Relaxed surfaces of NiAg2F4 (P21/c)

Miller indices refer to the conventional cell with roughly a = 6.8 Å, b = 5.5 Å, c = 5.5 Å, beta = 114.3°. A slab's termination, or an adsorbate's site, needn't be the most stable one. Unless it was free, the lattice is the bulk crystal's, which may come from another functional.

A (100) slab with H2O added as an adsorbate (Ag8F16H2Ni4O), relaxed in r2SCAN with the first 18 atoms held:
31
Lattice="5.312 0 0 0 5.4425 0 0 0 25.0362" pbc="T T F"
F 0.302 0.127 6.158
Ag 0.017 2.512 6.175
F 2.354 2.847 6.159
Ag 2.64 5.232 6.174
F 3.661 1.074 7.83
F 4.307 3.796 7.829
Ni 5.304 0.025 8.135
Ni 2.665 2.746 8.136
F 1.009 1.697 8.503
F 1.648 4.418 8.502
F 3.041 2.627 10.094
F 4.927 5.347 10.093
Ag 2.497 0.193 10.307
Ag 0.16 2.915 10.307
Ag 5.152 0.768 12.229
Ag 2.815 3.49 12.23
F 2.271 1.057 12.442
F 0.385 3.779 12.443
F 4.309 1.987 14.048
F 3.677 4.716 13.994
Ni 2.656 0.913 14.38
Ni 0.006 3.681 14.396
F 1.647 2.597 14.718
F 1.009 5.338 14.762
F 3.068 0.858 16.374
Ag 0.096 1.315 16.379
F 4.88 3.608 16.373
Ag 2.624 3 16.948
H 2.007 5.364 17.25
H 0.695 4.45 17.264
O 1.476 4.738 17.794

A (100) slab with H2O added as an adsorbate (Ag8F16H2Ni4O), relaxed in HSE06+D4 with the first 18 atoms held:
31
Lattice="5.312 0 0 0 5.4425 0 0 0 25.0362" pbc="T T F"
F 0.302 0.127 6.158
Ag 0.017 2.512 6.175
F 2.354 2.847 6.159
Ag 2.64 5.232 6.174
F 3.661 1.074 7.83
F 4.307 3.796 7.829
Ni 5.304 0.025 8.135
Ni 2.665 2.746 8.136
F 1.009 1.697 8.503
F 1.648 4.418 8.502
F 3.041 2.627 10.094
F 4.927 5.347 10.093
Ag 2.497 0.193 10.307
Ag 0.16 2.915 10.307
Ag 5.152 0.768 12.229
Ag 2.815 3.49 12.23
F 2.271 1.057 12.442
F 0.385 3.779 12.443
F 3.67 4.712 14.024
F 4.297 1.987 14.055
Ni 2.64 0.914 14.393
Ni 0.01 3.673 14.397
F 1.639 2.594 14.729
F 1 5.333 14.751
F 2.985 0.902 16.408
Ag 0.012 1.241 16.368
F 4.958 3.595 16.389
Ag 2.703 3.197 16.852
H 1.951 0.007 17.348
H 0.688 4.467 17.339
O 1.439 4.801 17.878
